Relaxed point defects in CoAl2O4 (P4122)

Each is one defect in a periodic cell, named by the atoms that it adds and removes. Nearby atoms may have rearranged, and its site needn't be the most stable one. Unless it was free, the lattice is the bulk crystal's, which may come from another functional.

One O vacancy (Al32Co16O63), relaxed in r2SCAN+rVV10+U:
111
Lattice="5.7313 5.7313 -7.9926 5.7313 -5.7313 -7.9926 -5.7313 -5.7313 -7.9926" pbc="T T T"
Co 4.332 -5.73 -21.988
Al 7.19 -4.252 -20.971
Al 2.866 -7.142 -19.979
O 4.187 -5.786 -19.898
O 7.266 -2.804 -19.887
Al 4.247 -4.254 -18.979
O 2.817 -7.273 -18.082
O 5.774 -4.162 -18.063
O 2.816 -1.543 -18.08
O 8.548 -1.534 -18.084
Al 7.146 -2.855 -17.981
O 2.808 -4.2 -17.883
O 5.784 -1.533 -17.898
Al 4.252 -1.479 -16.98
O 1.543 -8.643 -16.081
O 1.543 -2.912 -16.082
O 7.275 -2.903 -16.087
O 4.176 -5.696 -16.048
Al 2.866 -4.325 -15.966
Co 5.733 -4.328 -15.997
O 1.539 -5.675 -15.904
O 4.203 -2.923 -15.889
O 1.533 0.054 -15.905
Al 1.473 -7.201 -14.987
Al 1.478 -1.477 -14.985
Al 7.208 -1.47 -14.984
O -0.045 -7.292 -14.059
O 2.936 -4.217 -14.084
O -0.044 -1.56 -14.06
O 5.684 -1.566 -14.06
Al -1.424 -8.592 -13.983
Co 4.504 -5.857 -14.016
Co -1.397 -5.728 -13.994
Al -1.411 -2.865 -13.985
Al 4.311 -2.89 -13.978
Co 4.34 0 -13.995
O -0.066 -9.919 -13.902
O 2.916 -7.26 -13.887
O -0.05 -4.191 -13.903
O 5.679 -4.198 -13.904
O 2.921 -1.538 -13.891
O 8.651 -1.529 -13.891
Al 1.493 -4.255 -12.996
Al 7.211 -4.249 -12.99
Al 7.203 1.489 -12.99
O -1.548 -8.547 -12.086
O 1.561 -5.769 -12.055
O -1.546 -2.817 -12.089
O 4.187 -2.819 -12.085
O 1.56 -0.043 -12.061
O 7.286 -0.037 -12.072
Al -2.856 -7.143 -11.977
Co 0 -7.121 -11.994
Al 2.87 -7.122 -11.982
Co -0.001 -1.395 -11.996
Al 2.866 -1.415 -11.987
Co 5.728 -1.396 -11.992
O -1.543 -5.783 -11.902
O 4.2 -5.786 -11.922
O 1.532 -2.812 -11.893
O 7.262 -2.809 -11.891
O 4.19 -0.05 -11.914
O 7.254 2.928 -11.897
Al -1.48 -4.251 -10.987
Al 4.249 -4.26 -10.993
Al 4.254 1.476 -10.984
O 0.036 -4.159 -10.056
O 5.769 -4.164 -10.064
O 2.817 -1.538 -10.092
O 5.773 1.561 -10.064
Co 1.388 -5.723 -9.989
Al 1.411 -2.853 -9.981
Al 7.14 -2.861 -9.985
Co 1.393 0.004 -9.994
Co 7.125 0.004 -9.998
Al 7.128 2.879 -9.99
O -2.923 -4.197 -9.891
O 2.805 -4.193 -9.889
O 0.052 -1.535 -9.912
O 5.783 -1.536 -9.904
O 2.81 1.538 -9.896
O 5.782 4.193 -9.936
Al -1.475 -1.477 -8.993
Al 4.247 -1.475 -8.986
Al 4.264 4.259 -9.004
O -1.567 -5.684 -8.06
O 4.161 -5.685 -8.069
O 1.531 -2.889 -8.076
O 4.167 0.049 -8.067
Al -2.88 -4.324 -7.993
Co -0.005 -4.32 -7.993
Al 2.855 -4.306 -7.983
Co 5.724 -4.334 -7.998
Al 2.865 1.422 -7.99
Co 5.732 1.397 -7.997
O 1.529 -5.662 -7.898
O -1.532 -2.904 -7.872
O 4.196 -2.918 -7.893
O 1.537 0.069 -7.913
O 4.202 2.817 -7.9
Al 1.404 -1.446 -6.939
O -2.836 -4.197 -6.091
O 2.908 -4.183 -6.091
O 2.914 1.549 -6.094
Al -1.483 -2.882 -5.968
O -0.068 -4.13 -5.909
O 2.913 -1.521 -5.892
Co 0.016 -1.395 -4.163
O -1.541 -2.814 -4.091
O 1.554 -0.043 -4.068
Co 1.375 -0.005 -2.012
